Orthorhombic LaPdAlGa from first principles

This crystal was derived from LaPtGa2 (Cmcm; itself a constructed crystal) by replacing Pt by Pd, then making a 1 + 1 superlattice of Ga and Al (001) planes (on the ordered crystal's own axes).

We optimised the atoms and lattice with plane-wave r2SCAN in VASP, keeping the symmetry. For comparison we relaxed it with PBEsol (VASP) and the machine-learned potential PET-MAD-S 1.6.

Computing times, on virtual CPUs of a shared Intel Xeon server
Method | k-points | One run
r2SCAN (VASP) | 9×9×9 | not given
r2SCAN (GPAW) | 9×9×9 | 90 min on 8 CPUs
PBEsol (VASP) | 9×9×9 | not given
r2SCAN-L (VASP) | 9×9×9 | not given
PET-MAD-S 1.6 | n/a | under 1 s on 1 CPU
One run is the wall time to compute the 8-atom cell from scratch, at fixed geometry with those k-points, plus any analysis of its bands, orbitals and charges, which differs between methods.

The density of states is a broadened average over interpolated bands, and can be 20% or more from the value at the Fermi level itself.

The crystal is orthorhombic (Amm2). Its primitive cell in extended XYZ format, in Å:
8
Lattice="0 0 -4.3283 1.0408 -4.2954 0 -9.2817 0.0249 0" pbc="T T T"
Al -8.105 -1.964 -1.082
Al -3.879 -3.214 -1.082
Ga -0.127 -2.304 -3.246
Ga -4.366 -1.058 -3.246
La -1.88 -0.456 -1.082
La -6.346 -3.811 -3.246
Pd -5.681 -1.377 -1.082
Pd -2.58 -2.899 -3.246

Method | Formation energy (eV/atom) | Volume per atom (Å³) | Bulk modulus (GPa) | Density of states within 0.4 eV of E_F (states/eV per atom)
r2SCAN | −0.822 | 21.56 | n/a | 0.65
PBEsol | −0.757 | 20.96 | n/a | 0.72
PET-MAD-S 1.6 | −0.829 | 21.53 | 71 | n/a

It has no band gap in r2SCAN.

At 0 K, PET-MAD-S 1.6 finds no imaginary vibration in a supercell of 32 atoms.